Relaxed structures from a DFT study of the gas-phase oxidative addition Co(CO)3 + H2O → CoH(OH)(CO)3

They can include metastable forms and fragments. Learned potentials proposed many of the starting structures.

A free molecule (3 C, 1 Co, 2 H and 4 O atoms, doublet), relaxed in ωB97X-D3(BJ):
10
pbc="F F F"
Co 0.065 0.045 -0.153
C -0.617 1.474 0.906
O -0.999 2.359 1.493
C -1.439 -1.032 -0.312
O -2.32 -1.718 -0.52
C 1.031 -0.917 1.128
O 1.703 -1.525 1.81
H 0.623 -0.955 -1.064
O 0.742 1.327 -1.271
H 1.21 0.94 -2.017

The reactants' complex (3 C, 1 Co, 2 H and 4 O atoms, doublet), relaxed in ωB97X-D3(BJ):
10
pbc="F F F"
Co 0.26 -0.061 -0.007
C 1.066 -0.361 -1.602
O 1.581 -0.675 -2.575
C 1.071 -0.725 1.47
O 1.589 -1.258 2.342
C -1.166 -1.212 -0.143
O -2.042 -1.94 -0.228
O -0.429 1.936 0.23
H -0.967 2.239 -0.511
H -0.963 2.059 1.024
